Relaxed surfaces of Bi3SbO7 (P-1)

Miller indices refer to the conventional cell with roughly a = 6.6 Å, b = 7.0 Å, c = 7.6 Å, alpha = 73.5°, beta = 89.3°, gamma = 76.2°. A slab's termination, or an adsorbate's site, needn't be the most stable one. Unless it was free, the lattice is the bulk crystal's, which may come from another functional.

A (110) slab (12 Bi, 28 O and 4 Sb atoms), relaxed in r2SCAN:
44
Lattice="7.6196 0 0 -1.9126 8.1939 0 0 0 25.076" pbc="T T F"
Bi 2.105 2.063 7.508
O 0.513 3.102 8.246
O 3.62 3.229 8.18
Bi 5.847 7.132 8.605
O 5.642 0.264 8.839
O 2.134 0.504 8.943
Bi 2.229 6.794 8.871
O -0.207 5.71 9.019
O 4.243 5.723 9.049
O 5.862 3.306 9.842
Sb 0.123 4.011 9.943
Sb 3.977 3.972 9.954
O 2.059 4.667 10.061
O 5.793 7.683 10.614
Bi 5.789 1.108 10.748
O 3.672 2.234 10.828
O 2.109 7.478 10.843
O 0.458 2.336 10.95
Bi 2.008 0.795 11.146
O 4.261 4.805 11.705
O -0.179 4.882 11.686
Bi 2.074 5.932 12.526
Bi 5.816 6.103 12.55
O 0.449 7.153 13.39
O 3.628 7.23 13.371
Bi 0.175 3.046 13.93
O 1.724 1.505 14.126
O 6.13 1.607 14.248
O 5.781 4.557 14.233
Bi 4.013 2.733 14.328
O 2.096 4.352 14.462
O 5.831 7.368 15.015
Sb 0.148 8.024 15.133
Sb 3.913 8.063 15.122
O 3.941 0.535 15.234
O 3.647 6.312 16.027
O 0.049 3.337 16.133
O 0.477 6.325 16.057
O 4.161 3.577 16.237
Bi 5.661 5.241 16.205
Bi 2.043 4.903 16.471
O 1.67 0.739 16.83
O 6.182 0.612 16.896
Bi 0.078 1.778 17.568

A (110) slab (12 Bi, 28 O and 4 Sb atoms), relaxed in r2SCAN with the first 16 atoms held:
44
Lattice="7.6196 0 0 -1.9126 8.1939 0 0 0 24.5914" pbc="T T F"
O -0.226 4.896 10.213
O 4.221 4.873 10.247
Bi 2.101 5.935 11.125
Bi 5.789 6.099 11.156
O 3.669 7.162 12.035
O 0.496 7.139 12.069
Bi 0.174 2.997 12.523
O 1.779 1.539 12.82
O 6.224 1.519 12.802
Bi 3.999 2.786 12.751
O 5.668 4.491 12.783
O 2.291 4.32 12.98
O 5.888 7.345 13.669
Sb 0.18 8.023 13.787
Sb 3.99 8.023 13.787
O 4.004 0.508 13.905
Bi 5.869 7.096 6.953
O 5.653 0.243 7.157
O -0.233 5.467 7.223
Bi 2.078 6.944 7.195
O 4.233 5.52 7.282
O 2.152 0.036 7.39
O 5.809 3.377 8.279
O 2.01 4.597 8.371
Sb 0.046 4.094 8.517
Sb 3.968 4.096 8.532
O 0.439 2.223 8.667
O 3.587 2.235 8.784
O 5.69 7.647 8.971
Bi 5.811 0.979 9.103
O 2.179 7.552 9.225
Bi 2.012 0.765 9.368
O 0.079 3.417 14.624
O 4.174 3.333 14.703
O 0.47 6.313 14.681
O 3.758 6.306 14.73
Bi 2.096 4.948 15.132
Bi 5.839 5.015 15.055
O 6.244 0.807 15.442
O 1.76 0.733 15.473
Bi 0.3 1.978 16.331
Bi 4.147 2.127 16.52
O 2.284 3.146 16.762
O 5.627 3.606 16.802
